Relaxed structures from a DFT study of the aqueous equilibrium [WO2(C2H4NO2)(OH)(H2O)] + C2H5NO2 ⇌ [WO2(C2H4NO2)(C2H5NO2)(OH)] + H2O; ligand, in any protonation state: glycinate

They can include metastable forms and fragments. Learned potentials proposed many of the starting structures.

A dissolved species (4 C, 10 H, 2 N, 7 O and 1 W atoms, singlet), relaxed in B3LYP-D4 in a continuum of water:
24
pbc="F F F"
W 0.31 -1.504 1.7
N 1.668 -0.977 -0.153
C 2.084 0.432 -0.147
C 1.886 1.037 1.233
O 1.16 0.324 2.055
O 2.354 2.127 1.538
H 2.485 -1.592 -0.125
H 1.162 -1.203 -1.012
H 3.132 0.562 -0.45
H 1.462 1.013 -0.844
N -1.537 0.617 -2.065
C -2.024 1.407 -0.904
C -1.56 0.82 0.425
O -0.922 -0.289 0.329
O -1.822 1.437 1.46
H -1.862 -0.358 -2.021
H -0.508 0.589 -2.099
H -3.122 1.427 -0.937
H -1.65 2.435 -1.004
O -0.405 -2.89 0.574
O -0.847 -1.327 2.995
O 1.605 -2.454 2.367
H -1.869 1.021 -2.952
H -1.181 -2.655 0.039

A dissolved species (4 C, 12 H, 2 N, 8 O and 1 W atoms, singlet), relaxed in B3LYP-D4 in a continuum of water:
27
pbc="F F F"
W -0.504 1.888 0.274
N 0.169 -1.706 1.736
C 1.006 -0.896 2.653
C 1.722 0.248 1.937
O 2.701 0.758 2.494
O 1.246 0.614 0.802
H -0.481 -1.101 1.141
H -0.401 -2.378 2.263
H 1.734 -1.547 3.152
H 0.349 -0.457 3.417
N 0.061 -1.13 -2.011
C -0.252 -0.223 -3.137
C -0.053 1.243 -2.775
O -0.244 2.103 -3.625
O 0.337 1.489 -1.559
H -0.176 -2.1 -2.25
H 1.059 -1.106 -1.769
H -1.304 -0.368 -3.419
H 0.376 -0.473 -4.003
O -1.033 1.709 2.133
O -1.958 2.543 -0.421
O -1.244 -0.118 0.1
O 0.478 3.302 0.594
H 0.75 -2.25 1.086
H -0.492 -0.839 -1.142
H -1.638 0.974 2.316
H -2.206 -0.181 0.01

A dissolved species (4 C, 8 H, 2 N, 6 O and 1 W atoms, singlet), relaxed in B3LYP-D4 in a continuum of water:
21
pbc="F F F"
W 1.36 0.248 0.795
N 0.347 -1.282 -0.697
C -0.538 -2.225 0.003
C -0.337 -2.126 1.503
O 0.363 -1.073 1.901
O -0.803 -2.925 2.293
H -0.146 -0.838 -1.476
H 1.135 -1.782 -1.118
H -0.379 -3.265 -0.315
H -1.591 -1.972 -0.194
N -0.774 1.205 0.448
C -0.832 1.972 -0.806
C 0.563 2.172 -1.367
O 1.498 1.415 -0.811
O 0.811 2.937 -2.28
H -0.904 1.829 1.25
H -1.544 0.532 0.493
H -1.402 1.411 -1.563
H -1.315 2.95 -0.679
O 2.873 -0.56 0.531
O 1.615 1.377 2.088

A dissolved species (4 C, 12 H, 2 N, 8 O and 1 W atoms, singlet), relaxed in B3LYP-D4 in a continuum of water:
27
pbc="F F F"
W 0.627 -2.597 -0.072
N 0.196 2.068 1.316
C 1.464 1.842 0.619
C 1.766 0.384 0.314
O 0.818 -0.464 0.465
O 2.913 0.083 -0.078
H 0.196 1.571 2.211
H 0.127 3.061 1.552
H 2.333 2.24 1.17
H 1.441 2.364 -0.352
N -2.269 1.52 0.214
C -2.463 0.056 0.224
C -1.551 -0.59 -0.798
O -1.201 -1.816 -0.527
O -1.196 0.017 -1.805
H -2.375 1.906 -0.733
H -2.957 1.985 0.818
H -3.506 -0.191 -0.024
H -2.239 -0.326 1.227
O 2.527 -2.548 -0.112
O 0.298 -3.011 1.585
O 0.367 -4.096 -0.918
O 0.967 -1.585 -2.187
H -1.267 1.765 0.587
H 2.892 -1.617 -0.101
H 0.271 -0.902 -2.337
H 1.818 -1.122 -2.259

A dissolved species with 12 outer waters (4 C, 34 H, 2 N, 19 O and 1 W atoms, singlet), relaxed in B3LYP-D4 in a continuum of water:
60
pbc="F F F"
W -0.718 -2.234 0.431
N 0.369 -0.638 -0.886
C 0.927 0.45 -0.081
C 0.329 0.452 1.312
O -0.362 -0.592 1.642
O 0.523 1.389 2.096
H 1.113 -1.081 -1.441
H -0.327 -0.281 -1.542
H 2.008 0.305 0.045
H 0.78 1.434 -0.542
N -3.13 0.948 -2.01
C -4.038 0.556 -0.907
C -3.327 -0.3 0.137
O -2.256 -0.861 -0.275
O -3.838 -0.408 1.26
H -2.681 0.115 -2.462
H -2.389 1.592 -1.648
H -4.871 -0.029 -1.323
H -4.446 1.46 -0.438
O -1.05 -3.069 -1.256
O -1.859 -2.993 1.51
O 0.823 -2.95 0.821
H -3.649 1.454 -2.738
H -0.259 -3.455 -1.756
O 3.47 -1.967 0.642
H 3.585 -1.069 1.033
H 2.559 -2.251 0.863
O 2.807 -1.974 -1.987
H 3.533 -1.728 -2.579
H 3.175 -1.944 -1.064
O 2.564 1.094 4.122
H 1.732 1.112 3.612
H 2.867 2.031 4.104
O 1.059 -4 -2.486
H 1.749 -3.298 -2.363
H 0.93 -4.07 -3.444
O -2.944 -0.931 3.84
H -3.19 -0.787 2.9
H -3.161 -0.096 4.279
O 1.026 3.986 -1.066
H 0.953 4.943 -1.207
H 1.43 3.648 -1.882
O 3.996 0.537 1.755
H 3.562 0.608 2.636
H 3.669 1.333 1.294
O -1.528 2.833 -0.651
H -1.487 2.54 0.271
H -0.643 3.22 -0.83
O -2.056 -1.341 -3.302
H -1.719 -1.94 -2.602
H -1.293 -1.176 -3.877
O 2.52 3.074 1.191
H 1.781 2.52 1.532
H 2.136 3.508 0.401
O 3.456 3.721 3.687
H 2.93 4.422 4.1
H 3.136 3.674 2.754
O -3.644 -4.062 -1.632
H -2.727 -3.738 -1.505
H -3.908 -3.696 -2.489

A dissolved species with 12 outer waters (4 C, 34 H, 2 N, 19 O and 1 W atoms, singlet), relaxed in B3LYP-D4 in a continuum of water:
60
pbc="F F F"
W 0.601 0.203 0.772
N 2.156 0.706 -0.873
C 2.833 1.986 -0.627
C 2.688 2.389 0.83
O 1.794 1.713 1.502
O 3.345 3.298 1.326
H 2.856 -0.051 -0.932
H 1.673 0.729 -1.777
H 3.901 1.947 -0.886
H 2.371 2.783 -1.229
N -2.047 2.197 -2.304
C -1.881 3.286 -1.313
C -0.935 2.894 -0.183
O -0.258 1.835 -0.393
O -0.867 3.614 0.824
H -2.493 1.35 -1.878
H -1.144 1.858 -2.693
H -2.864 3.543 -0.898
H -1.477 4.173 -1.822
O -0.316 -0.813 -0.563
O -0.618 0.471 1.994
O 1.61 -1.082 1.403
H -2.633 2.507 -3.087
H -1.265 -0.518 -0.758
O 0.176 0.565 -3.198
H -0.067 -0.162 -2.597
H 0.222 0.163 -4.079
O 4.664 -4.377 2.223
H 5.152 -4.819 1.512
H 3.779 -4.824 2.242
O -3.558 -2.781 -1.177
H -2.666 -3.131 -0.942
H -3.741 -3.127 -2.064
O -3.378 0.729 1.506
H -3.762 1.638 1.499
H -2.444 0.815 1.786
O -0.962 -3.458 -0.394
H -0.486 -3.996 -1.046
H -0.62 -2.538 -0.515
O 0.356 -3.528 2.096
H 0.835 -2.683 1.969
H -0.154 -3.623 1.261
O 2.184 -5.526 2.362
H 2.025 -6.158 1.644
H 1.504 -4.813 2.235
O 4.397 -1.219 -1.091
H 4.432 -1.467 -0.131
H 4.147 -2.035 -1.549
O -2.902 5.252 1.547
H -2.118 4.74 1.225
H -3.051 5.938 0.879
O -4.675 3.164 1.436
H -4.082 3.957 1.454
H -5.15 3.228 0.594
O -2.825 -0.144 -0.97
H -3.115 0.153 -0.065
H -3.214 -1.041 -1.114
O 4.308 -1.708 1.588
H 3.343 -1.538 1.625
H 4.418 -2.663 1.816
